Relaxed crystal structures

Ba2PbWO6 (Fm-3m), relaxed in r2SCAN:
{"group": "Fm-3m", "cell": {"a": 8.685}, "sites": [["Ba", "8c", 0.25, 0.25, 0.25], ["Pb", "4a", 0, 0, 0], ["W", "4b", 0.5, 0.5, 0.5], ["O", "24e", 0.2791, 0, 0]]}

Ra2BaWO6 (Fm-3m), relaxed in r2SCAN:
{"group": "Fm-3m", "cell": {"a": 8.917}, "sites": [["Ra", "8c", 0.25, 0.25, 0.25], ["Ba", "4a", 0, 0, 0], ["W", "4b", 0.5, 0.5, 0.5], ["O", "24e", 0.2841, 0, 0]]}
